Relaxed crystal structures

CoSiO3 (Pbca), relaxed in r2SCAN:
{"group": "Pbca", "cell": {"a": 5.192, "b": 18.279, "c": 8.896}, "sites": [["Co", "8c", 0.1281, 0.1237, 0.1536], ["Co", "8c", 0.1415, 0.1229, 0.5103], ["Si", "8c", 0.0525, 0.7282, 0.6597], ["Si", "8c", 0.2062, 0.028, 0.8355], ["O", "8c", 0.0383, 0.6833, 0.1637], ["O", "8c", 0.0587, 0.6917, 0.4959], ["O", "8c", 0.0964, 0.5531, 0.6971], ["O", "8c", 0.1762, 0.1963, 0.7318], ["O", "8c", 0.1897, 0.5687, 0.9831], ["O", "8c", 0.2076, 0.561, 0.3394]]}

CoSiO3 (Pbca), relaxed in HSE06:
{"group": "Pbca", "cell": {"a": 5.241, "b": 18.286, "c": 8.989}, "sites": [["Co", "8c", 0.1194, 0.1238, 0.153], ["Co", "8c", 0.1266, 0.1248, 0.5079], ["Si", "8c", 0.0607, 0.7273, 0.6608], ["Si", "8c", 0.2159, 0.0263, 0.8358], ["O", "8c", 0.0486, 0.6843, 0.1622], ["O", "8c", 0.0647, 0.6894, 0.5002], ["O", "8c", 0.0797, 0.5512, 0.7046], ["O", "8c", 0.1671, 0.1969, 0.7306], ["O", "8c", 0.1938, 0.5677, 0.9838], ["O", "8c", 0.2166, 0.5626, 0.3402]]}
